Relaxed structures: GaAs/AlAs0.0625P0.9375 on GaAs(110)

Each layer is strained to the substrate's lattice, and an alloy is one quasirandom cell.

A superlattice of the two layers (Al32As34Ga32P30), relaxed in r2SCAN:
128
Lattice="7.9917 0 0 0 11.302 0 0 0 31.2104" pbc="T T T"
Ga 0 0.034 0.979
Ga 3.996 0.032 0.966
As 1.997 4.244 0.979
As 5.995 4.244 0.979
Ga 0 5.681 0.965
Ga 3.996 5.677 0.971
As 1.997 9.899 0.981
As 5.995 9.899 0.981
As 0 1.434 2.989
As 3.996 1.433 2.98
Ga 1.998 2.853 2.995
Ga 5.994 2.853 2.995
As 0 7.083 2.979
As 3.996 7.083 2.981
Ga 1.998 8.504 2.994
Ga 5.993 8.504 2.994
Ga 0 0.021 4.987
Ga 3.996 0.022 4.983
As 1.998 4.26 4.994
As 5.994 4.26 4.994
Ga 0 5.674 4.983
Ga 3.996 5.674 4.984
As 1.998 9.91 4.994
As 5.994 9.91 4.994
As 0 1.433 6.986
As 3.996 1.432 6.986
Ga 1.998 2.847 6.992
Ga 5.994 2.847 6.992
As 0 7.083 6.986
As 3.996 7.083 6.986
Ga 1.998 8.497 6.992
Ga 5.994 8.497 6.992
Ga 0 0.02 8.983
Ga 3.996 0.021 8.988
As 1.998 4.259 8.993
As 5.993 4.259 8.993
Ga 0 5.672 8.988
Ga 3.996 5.673 8.987
As 1.998 9.908 8.993
As 5.994 9.908 8.993
As 0 1.434 10.978
As 3.996 1.432 10.988
Ga 1.998 2.847 10.994
Ga 5.994 2.847 10.994
As 0 7.083 10.989
As 3.996 7.082 10.987
Ga 1.998 8.498 10.995
Ga 5.993 8.498 10.995
Ga 0 0.031 12.977
Ga 3.996 0.028 12.991
As 1.997 4.254 13.002
As 5.995 4.254 13.001
Ga 0 5.677 12.992
Ga 3.996 5.673 12.987
As 1.997 9.91 12.998
As 5.995 9.91 12.998
As 0 1.421 14.988
As 3.996 1.422 15.007
Ga 1.999 2.858 15.02
Ga 5.993 2.858 15.02
As 0 7.073 15.004
As 3.996 7.074 14.99
Ga 2.001 8.505 15.01
Ga 5.991 8.505 15.01
P 2.006 4.259 16.947
P 5.986 4.259 16.947
P 2.006 9.881 16.947
P 5.986 9.881 16.947
Al 0 11.208 16.92
Al 0 5.6 16.973
Al 3.996 5.612 16.961
Al 3.996 11.247 16.97
As 0 1.416 18.841
Al 2.04 2.82 18.84
Al 5.951 2.82 18.84
Al 1.998 8.432 18.841
Al 5.993 8.432 18.841
P 3.996 1.411 18.852
P 0 7.063 18.853
P 3.996 7.063 18.851
P 2.005 9.876 20.747
P 5.987 9.876 20.747
P 2.005 4.247 20.75
P 5.987 4.247 20.75
Al 0 5.616 20.75
Al 3.996 5.624 20.756
Al 0 11.231 20.784
Al 3.996 11.266 20.753
P 0 1.409 22.65
Al 1.999 2.789 22.645
Al 5.992 2.789 22.645
Al 2.004 8.432 22.645
Al 5.988 8.432 22.645
P 3.996 1.411 22.65
P 0 7.062 22.65
P 3.996 7.064 22.65
P 2.005 4.248 24.538
P 5.987 4.248 24.538
Al 3.996 5.625 24.545
P 2.005 9.876 24.541
P 5.987 9.876 24.541
Al 0 11.232 24.516
Al 3.996 11.267 24.548
Al 0 5.618 24.55
Al 2.04 2.825 26.447
Al 5.951 2.825 26.447
Al 1.998 8.437 26.447
Al 5.994 8.437 26.447
As 0 1.413 26.464
P 3.996 1.409 26.454
P 0 7.061 26.453
P 3.996 7.061 26.455
P 2.006 4.251 28.353
P 5.986 4.251 28.353
Al 0 5.612 28.353
Al 3.996 5.623 28.366
P 2.006 9.874 28.352
P 5.986 9.874 28.352
Al 0 11.221 28.406
Al 3.996 11.259 28.357
P 3.996 1.417 30.238
Al 1.999 2.768 30.221
Al 5.993 2.768 30.221
P 0 7.068 30.241
Al 2.001 8.415 30.231
Al 5.991 8.415 30.231
P 0 1.415 30.256
P 3.996 7.069 30.254
